Relaxed crystal structures

GdZn7Ni11AlO32 (Cm), relaxed in r2SCAN+U:
{"group": "Cm", "cell": {"a": 9.623, "b": 11.225, "c": 9.898, "beta": 105.63}, "sites": [["Gd", "2a", 0.4191, 0, 0.2838], ["Zn", "2a", 0.9232, 0, 0.2903], ["Zn", "2a", 0.0556, 0, 0.7213], ["Zn", "2a", 0.5577, 0, 0.717], ["Zn", "4b", 0.4477, 0.2484, 0.7993], ["Zn", "4b", 0.068, 0.2467, 0.2126], ["Ni", "2a", 0.0076, 0, 0.0075], ["Al", "2a", 0.5087, 0, 0.9969], ["Ni", "4b", -0.0097, 0.2488, 0.5085], ["Ni", "4b", 0.2579, 0.127, 0.0001], ["Ni", "4b", 0.7579, 0.1263, 0.0035], ["Ni", "4b", 0.2362, 0.1241, 0.5121], ["Ni", "4b", 0.7425, 0.1252, 0.5094], ["O", "2a", 0.2035, 0, 0.1036], ["O", "2a", 0.7041, 0, 0.1047], ["O", "2a", 0.3112, 0, 0.8999], ["O", "2a", 0.8175, 0, 0.9063], ["O", "4b", 0.1833, 0.2501, 0.6101], ["O", "4b", 0.2953, 0.2478, 0.4085], ["O", "2a", 0.2669, 0, 0.4075], ["O", "2a", 0.7768, 0, 0.4001], ["O", "2a", 0.2017, 0, 0.6197], ["O", "2a", 0.7025, 0, 0.6124], ["O", "4b", 0.2945, 0.2499, 0.8952], ["O", "4b", 0.2196, 0.2495, 0.1106], ["O", "4b", 0.4505, 0.1184, 0.1069], ["O", "4b", 0.9472, 0.1116, 0.1195], ["O", "4b", 0.0657, 0.1126, 0.8937], ["O", "4b", 0.571, 0.1137, 0.8866], ["O", "4b", 0.4292, 0.136, 0.6183], ["O", "4b", 0.9307, 0.1376, 0.6215], ["O", "4b", 0.0484, 0.1353, 0.3978], ["O", "4b", 0.5567, 0.1446, 0.3966]]}

NaGdZn6Ni12O32 (Cm), relaxed in r2SCAN+U:
{"group": "Cm", "cell": {"a": 9.633, "b": 11.232, "c": 9.962, "beta": 105.58}, "sites": [["Gd", "2a", 0.4182, 0, 0.2866], ["Na", "2a", 0.912, 0, 0.2846], ["Zn", "2a", 0.0488, 0, 0.716], ["Zn", "2a", 0.5465, 0, 0.7161], ["Zn", "4b", 0.4466, 0.2496, 0.8002], ["Zn", "4b", 0.0742, 0.2414, 0.2216], ["Ni", "2a", 0.0102, 0, 0.004], ["Ni", "2a", 0.5125, 0, 1.0025], ["Ni", "4b", 0.9874, 0.2475, 0.5127], ["Ni", "4b", 0.2605, 0.1274, 0.0004], ["Ni", "4b", 0.7615, 0.1266, 0.004], ["Ni", "4b", 0.2346, 0.125, 0.5167], ["Ni", "4b", 0.7356, 0.1244, 0.5162], ["O", "2a", 0.2059, 0, 0.1019], ["O", "2a", 0.7045, 0, 0.1024], ["O", "2a", 0.3192, 0, 0.9034], ["O", "2a", 0.8192, 0, 0.906], ["O", "4b", 0.1789, 0.2478, 0.6154], ["O", "4b", 0.291, 0.2497, 0.4134], ["O", "2a", 0.269, 0, 0.413], ["O", "2a", 0.7614, 0, 0.4099], ["O", "2a", 0.1996, 0, 0.6223], ["O", "2a", 0.6979, 0, 0.621], ["O", "4b", 0.294, 0.2508, 0.8951], ["O", "4b", 0.2236, 0.2486, 0.1118], ["O", "4b", 0.4535, 0.1191, 0.109], ["O", "4b", 0.9513, 0.1162, 0.1084], ["O", "4b", 0.0708, 0.113, 0.8916], ["O", "4b", 0.5714, 0.1125, 0.8929], ["O", "4b", 0.4269, 0.1388, 0.6262], ["O", "4b", 0.9253, 0.1357, 0.6238], ["O", "4b", 0.051, 0.1395, 0.4033], ["O", "4b", 0.5503, 0.1431, 0.4044]]}

NaGdZn6Ni12O32 (Cm), relaxed in HSE06:
{"group": "Cm", "cell": {"a": 9.594, "b": 11.199, "c": 10.014, "beta": 105.59}, "sites": [["Gd", "2a", 0.4181, 0, 0.2872], ["Na", "2a", 0.913, 0, 0.2859], ["Zn", "2a", 0.0496, 0, 0.7155], ["Zn", "2a", 0.5466, 0, 0.7151], ["Zn", "4b", 0.446, 0.2494, 0.8002], ["Zn", "4b", 0.073, 0.2414, 0.2205], ["Ni", "2a", 0.0098, 0, 0.0043], ["Ni", "2a", 0.5122, 0, 0.003], ["Ni", "4b", 0.9881, 0.2478, 0.5131], ["Ni", "4b", 0.26, 0.1274, 0.0011], ["Ni", "4b", 0.761, 0.1264, 0.0042], ["Ni", "4b", 0.2351, 0.1251, 0.5164], ["Ni", "4b", 0.7364, 0.1243, 0.5162], ["O", "2a", 0.2054, 0, 0.1012], ["O", "2a", 0.7037, 0, 0.1009], ["O", "2a", 0.3194, 0, 0.9061], ["O", "2a", 0.8195, 0, 0.9083], ["O", "4b", 0.1786, 0.2476, 0.6133], ["O", "4b", 0.2923, 0.2498, 0.4155], ["O", "2a", 0.2696, 0, 0.4143], ["O", "2a", 0.7634, 0, 0.4125], ["O", "2a", 0.1996, 0, 0.6193], ["O", "2a", 0.6992, 0, 0.6188], ["O", "4b", 0.2939, 0.2507, 0.8982], ["O", "4b", 0.2231, 0.2488, 0.1094], ["O", "4b", 0.4522, 0.1179, 0.1086], ["O", "4b", 0.95, 0.1151, 0.107], ["O", "4b", 0.0712, 0.1123, 0.8938], ["O", "4b", 0.5713, 0.1114, 0.8952], ["O", "4b", 0.4269, 0.1395, 0.6251], ["O", "4b", 0.9256, 0.1367, 0.6222], ["O", "4b", 0.0519, 0.1406, 0.4051], ["O", "4b", 0.5509, 0.1426, 0.4066]]}

Zn2Ni3O8 (C2/m), relaxed in HSE06:
{"group": "C2/m", "cell": {"a": 9.725, "b": 5.566, "c": 4.783, "beta": 103.57}, "sites": [["Zn", "4i", 0.2914, 0, 0.8848], ["Ni", "2a", 0, 0, 0], ["Ni", "4h", 0, 0.2515, 0.5], ["O", "4i", 0.0989, 0, 0.3779], ["O", "4i", 0.3947, 0, 0.5818], ["O", "8j", 0.1115, 0.2243, 0.8703]]}

GdZn7Ni12O31F (Cm), relaxed in r2SCAN+U:
{"group": "Cm", "cell": {"a": 9.622, "b": 11.305, "c": 9.883, "beta": 105.72}, "sites": [["Gd", "2a", 0.4231, 0, 0.2807], ["Zn", "2a", 0.9231, 0, 0.3016], ["Zn", "2a", 0.0471, 0, 0.7125], ["Zn", "2a", 0.5489, 0, 0.7118], ["Zn", "4b", 0.4477, 0.2485, 0.7966], ["Zn", "4b", 0.0775, 0.2427, 0.2226], ["Ni", "2a", 0.0119, 0, 0.0069], ["Ni", "2a", 0.5144, 0, 0.9994], ["Ni", "4b", 0.9821, 0.25, 0.509], ["Ni", "4b", 0.2616, 0.1273, -0.0022], ["Ni", "4b", 0.7632, 0.1264, 0.0049], ["Ni", "4b", 0.2295, 0.1272, 0.5155], ["Ni", "4b", 0.7338, 0.1242, 0.5108], ["O", "2a", 0.209, 0, 0.0994], ["O", "2a", 0.708, 0, 0.1047], ["O", "2a", 0.3205, 0, 0.8993], ["O", "2a", 0.8214, 0, 0.9079], ["O", "4b", 0.17, 0.2622, 0.6168], ["O", "4b", 0.2845, 0.2511, 0.4082], ["F", "2a", 0.2481, 0, 0.3751], ["O", "2a", 0.7671, 0, 0.3974], ["O", "2a", 0.1964, 0, 0.6185], ["O", "2a", 0.6972, 0, 0.6142], ["O", "4b", 0.297, 0.2516, 0.8952], ["O", "4b", 0.2244, 0.2476, 0.1102], ["O", "4b", 0.4558, 0.1192, 0.1049], ["O", "4b", 0.9521, 0.1115, 0.1193], ["O", "4b", 0.0699, 0.1126, 0.8918], ["O", "4b", 0.5744, 0.1123, 0.8903], ["O", "4b", 0.4238, 0.1361, 0.6206], ["O", "4b", 0.923, 0.1383, 0.622], ["O", "4b", 0.0401, 0.1379, 0.3975], ["O", "4b", 0.5476, 0.144, 0.3978]]}

KGdZn6Ni12O32 (Cm), relaxed in r2SCAN+U:
{"group": "Cm", "cell": {"a": 9.68, "b": 11.264, "c": 10.08, "beta": 105.48}, "sites": [["Gd", "2a", 0.4174, 0, 0.2916], ["K", "2a", 0.9077, 0, 0.2891], ["Zn", "2a", 0.0497, 0, 0.7192], ["Zn", "2a", 0.5425, 0, 0.72], ["Zn", "4b", 0.4467, 0.2506, 0.8047], ["Zn", "4b", 0.0732, 0.2415, 0.2201], ["Ni", "2a", 0.0106, 0, 0.0022], ["Ni", "2a", 0.5112, 0, 0.0047], ["Ni", "4b", 0.9882, 0.249, 0.5212], ["Ni", "4b", 0.2609, 0.1273, 0.0039], ["Ni", "4b", 0.7605, 0.127, 0.003], ["Ni", "4b", 0.236, 0.1265, 0.5226], ["Ni", "4b", 0.7337, 0.1243, 0.5277], ["O", "2a", 0.2051, 0, 0.1036], ["O", "2a", 0.7002, 0, 0.0974], ["O", "2a", 0.3188, 0, 0.9086], ["O", "2a", 0.8191, 0, 0.9064], ["O", "4b", 0.1793, 0.2466, 0.623], ["O", "4b", 0.2925, 0.2517, 0.423], ["O", "2a", 0.2691, 0, 0.4184], ["O", "2a", 0.7527, 0, 0.4241], ["O", "2a", 0.1969, 0, 0.6234], ["O", "2a", 0.6995, 0, 0.6339], ["O", "4b", 0.2933, 0.2497, 0.8976], ["O", "4b", 0.2239, 0.2497, 0.1131], ["O", "4b", 0.4535, 0.1184, 0.1139], ["O", "4b", 0.9522, 0.1205, 0.0996], ["O", "4b", 0.0733, 0.113, 0.8934], ["O", "4b", 0.5696, 0.1125, 0.8961], ["O", "4b", 0.4258, 0.1394, 0.634], ["O", "4b", 0.9254, 0.1351, 0.6297], ["O", "4b", 0.057, 0.1486, 0.4092], ["O", "4b", 0.5484, 0.1374, 0.4195]]}

Zn7Ni11AlCmO32 (Cm), relaxed in r2SCAN+U:
{"group": "Cm", "cell": {"a": 9.636, "b": 11.237, "c": 9.906, "beta": 105.58}, "sites": [["Cm", "2a", 0.4194, 0, 0.2864], ["Zn", "2a", 0.9233, 0, 0.2914], ["Zn", "2a", 0.0549, 0, 0.7219], ["Zn", "2a", 0.5577, 0, 0.7175], ["Zn", "4b", 0.4479, 0.2483, 0.8], ["Zn", "4b", 0.0681, 0.2459, 0.2124], ["Ni", "2a", 0.0073, 0, 0.0079], ["Al", "2a", 0.5087, 0, 0.9966], ["Ni", "4b", 0.9904, 0.2486, 0.5096], ["Ni", "4b", 0.2579, 0.1271, 0.0003], ["Ni", "4b", 0.7579, 0.1262, 0.004], ["Ni", "4b", 0.2357, 0.1242, 0.5134], ["Ni", "4b", 0.7429, 0.1254, 0.5104], ["O", "2a", 0.203, 0, 0.1035], ["O", "2a", 0.7036, 0, 0.1048], ["O", "2a", 0.3114, 0, 0.9004], ["O", "2a", 0.8172, 0, 0.9069], ["O", "4b", 0.1833, 0.2505, 0.6112], ["O", "4b", 0.2958, 0.2476, 0.4097], ["O", "2a", 0.2642, 0, 0.408], ["O", "2a", 0.777, 0, 0.4009], ["O", "2a", 0.2013, 0, 0.6209], ["O", "2a", 0.7015, 0, 0.6121], ["O", "4b", 0.2947, 0.2501, 0.8958], ["O", "4b", 0.2197, 0.2494, 0.111], ["O", "4b", 0.4507, 0.1189, 0.1063], ["O", "4b", 0.9469, 0.1114, 0.1201], ["O", "4b", 0.0658, 0.1125, 0.8943], ["O", "4b", 0.5712, 0.1137, 0.8869], ["O", "4b", 0.429, 0.1357, 0.6186], ["O", "4b", 0.9306, 0.1378, 0.6229], ["O", "4b", 0.0482, 0.135, 0.3992], ["O", "4b", 0.5578, 0.146, 0.3969]]}

GdZn7Ni12O31N (P1), relaxed in r2SCAN+U:
{"group": "P1", "cell": {"a": 7.401, "b": 7.417, "c": 9.879, "alpha": 99.73, "beta": 99.29, "gamma": 98.68}, "sites": [["Gd", "1a", 0, 0, 0], ["Zn", "1a", 0.1279, 0.125, 0.4354], ["Zn", "1a", 0.2695, 0.7742, 0.5219], ["Zn", "1a", 0.4041, 0.893, 0.9393], ["Zn", "1a", 0.5052, 0.499, 0.0178], ["Zn", "1a", 0.6209, 0.621, 0.442], ["Zn", "1a", 0.7711, 0.2724, 0.5243], ["Zn", "1a", 0.8886, 0.4067, 0.9386], ["Ni", "1a", 0.0807, 0.087, 0.7169], ["Ni", "1a", 0.1924, 0.4375, 0.2322], ["Ni", "1a", 0.2058, 0.4634, 0.7265], ["Ni", "1a", 0.316, 0.8089, 0.2289], ["Ni", "1a", 0.4425, 0.1866, 0.2317], ["Ni", "1a", 0.4588, 0.2085, 0.7274], ["Ni", "1a", 0.5816, 0.5897, 0.7344], ["Ni", "1a", 0.6892, 0.9314, 0.239], ["Ni", "1a", 0.7043, 0.9628, 0.7229], ["Ni", "1a", 0.816, 0.3116, 0.2346], ["Ni", "1a", 0.9367, 0.682, 0.2377], ["Ni", "1a", 0.9578, 0.7088, 0.721], ["N", "1a", 0.8514, 0.8442, 0.1399], ["O", "1a", 0.0107, 0.496, 0.3361], ["O", "1a", 0.0327, 0.2652, 0.6117], ["O", "1a", 0.0413, 0.5513, 0.8332], ["O", "1a", 0.1168, 0.6189, 0.6162], ["O", "1a", 0.1194, 0.6164, 0.1311], ["O", "1a", 0.1391, 0.8628, 0.3372], ["O", "1a", 0.1438, 0.9082, 0.8219], ["O", "1a", 0.2419, 0.0287, 0.6007], ["O", "1a", 0.2709, 0.2763, 0.8231], ["O", "1a", 0.2759, 0.2715, 0.334], ["O", "1a", 0.2778, 0.9825, 0.115], ["O", "1a", 0.3546, 0.3484, 0.1214], ["O", "1a", 0.3646, 0.6385, 0.3438], ["O", "1a", 0.3956, 0.4045, 0.6314], ["O", "1a", 0.4028, 0.6364, 0.8421], ["O", "1a", 0.4955, 0.7571, 0.1211], ["O", "1a", 0.4976, 0.0035, 0.3336], ["O", "1a", 0.5286, 0.7594, 0.617], ["O", "1a", 0.5491, 0.0441, 0.8383], ["O", "1a", 0.6171, 0.121, 0.6179], ["O", "1a", 0.6267, 0.1149, 0.1345], ["O", "1a", 0.6378, 0.4314, 0.8544], ["O", "1a", 0.6403, 0.3606, 0.3465], ["O", "1a", 0.7536, 0.5329, 0.6187], ["O", "1a", 0.7625, 0.4851, 0.126], ["O", "1a", 0.7758, 0.7701, 0.3457], ["O", "1a", 0.7795, 0.7853, 0.8281], ["O", "1a", 0.8668, 0.1347, 0.3455], ["O", "1a", 0.8876, 0.8936, 0.6217], ["O", "1a", 0.904, 0.1492, 0.8272], ["O", "1a", 0.9893, 0.2719, 0.1215]]}

NaGdZn6Ni12O32 (P1), relaxed in r2SCAN+U:
{"group": "P1", "cell": {"a": 7.395, "b": 7.395, "c": 9.955, "alpha": 99.52, "beta": 100.17, "gamma": 98.67}, "sites": [["Gd", "1a", 0.4199, 0.415, 0.2836], ["Na", "1a", 0.8397, 0.3289, 0.2339], ["Zn", "1a", 0.9227, 0.9326, 0.2977], ["Zn", "1a", 0.0474, 0.0484, 0.7196], ["Zn", "1a", 0.5518, 0.552, 0.7156], ["Zn", "1a", 0.202, 0.6996, 0.7999], ["Zn", "1a", 0.6946, 0.1956, 0.8043], ["Zn", "1a", 0.3174, 0.823, 0.2162], ["Ni", "1a", 0.0083, 0.0064, 0.0085], ["Ni", "1a", 0.5116, 0.5065, -0.0016], ["Ni", "1a", 0.738, 0.2383, 0.5181], ["Ni", "1a", 0.2345, 0.74, 0.5093], ["Ni", "1a", 0.1341, 0.3858, 0.9961], ["Ni", "1a", 0.3852, 0.1294, -0.0003], ["Ni", "1a", 0.6352, 0.8821, 0.0066], ["Ni", "1a", 0.8899, 0.6328, 0.002], ["Ni", "1a", 0.1095, 0.3603, 0.5194], ["Ni", "1a", 0.3568, 0.112, 0.5164], ["Ni", "1a", 0.6124, 0.8652, 0.5115], ["Ni", "1a", 0.8629, 0.6162, 0.515], ["O", "1a", 0.2048, 0.2033, 0.1019], ["O", "1a", 0.7058, 0.697, 0.1033], ["O", "1a", 0.3198, 0.3128, 0.8987], ["O", "1a", 0.8175, 0.8205, 0.9074], ["O", "1a", 0.2652, 0.2718, 0.4135], ["O", "1a", 0.7729, 0.7756, 0.403], ["O", "1a", 0.2001, 0.2004, 0.6253], ["O", "1a", 0.6998, 0.7032, 0.6172], ["O", "1a", 0.93, 0.4322, 0.6171], ["O", "1a", 0.428, 0.9285, 0.6105], ["O", "1a", 0.0432, 0.5439, 0.4154], ["O", "1a", 0.5404, 0.0499, 0.4142], ["O", "1a", 0.0454, 0.5459, 0.8916], ["O", "1a", 0.5456, 0.0404, 0.8979], ["O", "1a", 0.9823, 0.4737, 0.1026], ["O", "1a", 0.4705, 0.9698, 0.1127], ["O", "1a", 0.3346, 0.5674, 0.1031], ["O", "1a", 0.5631, 0.3289, 0.1027], ["O", "1a", 0.8373, 0.048, 0.1206], ["O", "1a", 0.0629, 0.8319, 0.1169], ["O", "1a", 0.9551, 0.181, 0.8943], ["O", "1a", 0.1793, 0.9542, 0.8926], ["O", "1a", 0.4609, 0.6827, 0.8893], ["O", "1a", 0.6872, 0.4581, 0.8903], ["O", "1a", 0.2908, 0.5672, 0.6221], ["O", "1a", 0.5606, 0.2884, 0.6273], ["O", "1a", 0.7861, 0.0615, 0.627], ["O", "1a", 0.0656, 0.792, 0.6222], ["O", "1a", 0.9133, 0.18, 0.4157], ["O", "1a", 0.1812, 0.9152, 0.3991], ["O", "1a", 0.407, 0.6988, 0.395], ["O", "1a", 0.689, 0.4152, 0.414]]}
